Relaxed structures from a DFT study of W substituting for Al at the Σ5 (310)[001] symmetric tilt grain boundary in CsCl-type RuAl

They can include metastable forms and reference structures, such as a clean host or a free molecule. Learned potentials proposed many of the starting structures, and made any amorphous part.

A bicrystal and its third vector (Al77Ru78W), relaxed in r2SCAN:
156
Lattice="8.9491 0 0 0 9.4332 0.0032 0 0.0084 25.0753" pbc="T T T"
Ru 1.492 8.675 0.615
Ru 4.475 8.681 0.612
Ru 7.459 8.675 0.615
Al 0.001 4.088 0.866
Al 2.982 4.086 0.864
Al 5.969 4.086 0.864
Ru 1.494 5.915 1.696
Ru 4.475 5.915 1.693
Ru 7.457 5.915 1.696
Al 0.001 0.984 1.961
Al 2.974 0.988 1.953
Al 5.977 0.988 1.953
Ru 4.475 2.959 2.543
Ru 1.49 2.961 2.554
Ru 7.461 2.961 2.554
Al 0.001 7.743 2.642
Al 2.983 7.747 2.634
Al 5.968 7.747 2.634
Al 0.001 4.805 3.633
Al 2.979 4.8 3.634
Al 5.972 4.8 3.634
Ru 1.492 0.102 3.679
Ru 4.475 0.108 3.661
Ru 7.459 0.102 3.679
Al 2.983 2.024 4.546
Al 5.968 2.024 4.546
Ru 1.494 6.713 4.5
Ru 4.475 6.702 4.48
Ru 7.457 6.713 4.5
Al 0.001 2.024 4.556
Ru 1.491 3.869 5.514
Ru 4.475 3.865 5.495
Ru 7.46 3.869 5.514
Al 0.001 8.558 5.533
Al 3.012 8.558 5.514
Al 5.939 8.558 5.514
Ru 1.497 1.021 6.442
Ru 4.475 1.026 6.433
Ru 7.454 1.021 6.442
Al 0.001 5.787 6.362
Al 2.998 5.788 6.375
Al 5.953 5.788 6.375
Al 0.001 2.859 7.399
Al 3.005 2.857 7.391
Al 5.946 2.857 7.391
Ru 1.501 7.628 7.404
Ru 4.475 7.62 7.416
Ru 7.45 7.628 7.404
Al 0.001 0.123 8.318
Al 2.992 0.11 8.319
Al 5.959 0.109 8.319
Ru 1.498 4.797 8.261
Ru 4.475 4.815 8.259
Ru 7.453 4.797 8.261
W 0.001 6.624 9.211
Al 3.001 6.613 9.313
Al 5.95 6.613 9.313
Ru 1.502 1.98 9.37
Ru 4.475 1.976 9.363
Ru 7.448 1.98 9.37
Al 0.001 3.906 10.046
Al 3.003 3.935 10.043
Al 5.947 3.935 10.043
Ru 1.494 8.495 10.219
Ru 4.475 8.49 10.215
Ru 7.456 8.495 10.219
Al 0.001 0.83 11.039
Al 3.001 0.828 11.045
Al 5.95 0.828 11.045
Ru 1.48 5.634 11.329
Ru 7.47 5.634 11.329
Ru 4.475 5.618 11.38
Al 0.001 7.672 12.006
Al 2.99 7.657 11.99
Al 5.961 7.657 11.99
Ru 0.001 2.91 12.263
Ru 2.981 2.912 12.258
Ru 5.97 2.912 12.258
Ru 1.496 0.764 13.16
Ru 4.476 0.782 13.172
Ru 7.455 0.764 13.16
Al 0.001 5.36 13.4
Al 2.972 5.361 13.411
Al 5.979 5.361 13.411
Ru 4.476 3.537 14.25
Ru 1.491 3.531 14.254
Ru 7.46 3.531 14.254
Al 0.001 8.467 14.518
Al 2.983 8.466 14.513
Al 5.968 8.466 14.513
Ru 1.489 6.491 15.104
Ru 4.476 6.49 15.095
Ru 7.462 6.491 15.104
Al 0.001 1.697 15.185
Al 2.986 1.702 15.187
Al 5.965 1.702 15.187
Al 0.001 4.647 16.184
Al 2.985 4.649 16.183
Al 5.967 4.649 16.183
Ru 1.493 9.349 16.239
Ru 4.476 9.348 16.238
Ru 7.458 9.349 16.239
Ru 1.493 2.737 17.039
Ru 4.476 2.738 17.041
Ru 7.458 2.737 17.039
Al 0.001 7.419 17.097
Al 2.986 7.418 17.094
Al 5.965 7.418 17.094
Al 0.001 0.902 18.103
Al 2.985 0.901 18.103
Al 5.966 0.901 18.103
Ru 1.493 5.577 18.054
Ru 4.476 5.577 18.053
Ru 7.458 5.577 18.054
Al 0.001 3.652 18.928
Al 2.984 3.652 18.929
Al 5.967 3.652 18.929
Ru 1.493 8.409 18.982
Ru 4.476 8.408 18.982
Ru 7.458 8.409 18.982
Ru 1.492 1.823 19.969
Ru 4.476 1.824 19.969
Ru 7.459 1.823 19.969
Al 0.001 6.564 19.952
Al 2.985 6.564 19.953
Al 5.966 6.564 19.953
Ru 1.493 4.626 20.8
Ru 4.476 4.626 20.8
Ru 7.459 4.626 20.8
Al 0.001 9.325 20.856
Al 2.984 9.326 20.856
Al 5.967 9.326 20.856
Al 0.001 2.843 21.856
Al 2.985 2.843 21.856
Al 5.967 2.843 21.856
Ru 1.492 7.462 21.917
Ru 4.476 7.462 21.919
Ru 7.459 7.462 21.917
Al 0.001 5.501 22.574
Al 2.984 5.501 22.575
Al 5.967 5.501 22.575
Ru 1.492 0.967 22.737
Ru 4.476 0.965 22.736
Ru 7.459 0.967 22.737
Al 0.001 8.645 23.571
Al 2.983 8.647 23.57
Al 5.969 8.647 23.57
Ru 1.492 3.832 23.908
Ru 4.476 3.831 23.908
Ru 7.459 3.832 23.908
Al 0.001 1.799 24.51
Al 2.986 1.8 24.506
Al 5.965 1.8 24.506
Ru 0.001 6.551 24.775
Ru 2.986 6.555 24.778
Ru 5.965 6.555 24.778

A bicrystal and its third vector (Al25Ru26W), relaxed in r2SCAN:
52
Lattice="2.983 0 0 0 9.4332 0.0102 0.0001 0.0271 25.1519" pbc="T T T"
Ru 1.493 8.665 0.606
Al 0.001 4.071 0.865
Ru 1.493 5.903 1.681
Al 0.001 0.991 1.937
Ru 1.493 2.96 2.562
Al 0.001 7.733 2.634
Ru 1.493 0.104 3.645
Al 0.001 4.802 3.632
Ru 1.493 6.706 4.505
Al 0.001 2.007 4.552
Ru 1.493 3.855 5.515
Al 0.001 8.569 5.471
Al 0.001 5.764 6.349
Ru 1.493 0.989 6.44
Al 0.001 2.814 7.368
Ru 1.493 7.616 7.41
Al 0.001 0.128 8.323
Ru 1.493 4.78 8.283
W 0.001 6.624 9.247
Ru 1.493 1.976 9.366
Al 0.002 3.884 10.089
Ru 1.493 8.51 10.245
Al 0.001 0.886 11.085
Ru 1.493 5.673 11.312
Al 0.001 7.707 12.068
Ru 0 2.952 12.33
Ru 1.492 0.817 13.22
Al 0.001 5.409 13.455
Ru 1.492 3.579 14.32
Al 0.001 8.504 14.575
Ru 1.492 6.532 15.175
Al 0.001 1.743 15.252
Al 0.001 4.688 16.247
Ru 1.492 9.389 16.295
Ru 1.492 2.779 17.106
Al 0.001 7.463 17.161
Ru 1.492 5.619 18.118
Al 0.001 0.938 18.162
Al 0.001 3.695 18.993
Ru 1.492 8.45 19.048
Ru 1.492 1.864 20.028
Al 0.001 6.604 20.018
Ru 1.492 4.664 20.865
Al 0.001 9.368 20.921
Al 0.001 2.881 21.919
Ru 1.492 7.503 21.981
Al 0.001 5.543 22.638
Ru 1.492 1.004 22.801
Al 0.001 8.684 23.637
Ru 1.493 3.877 23.976
Al 0.001 1.843 24.564
Ru 0.002 6.589 24.845
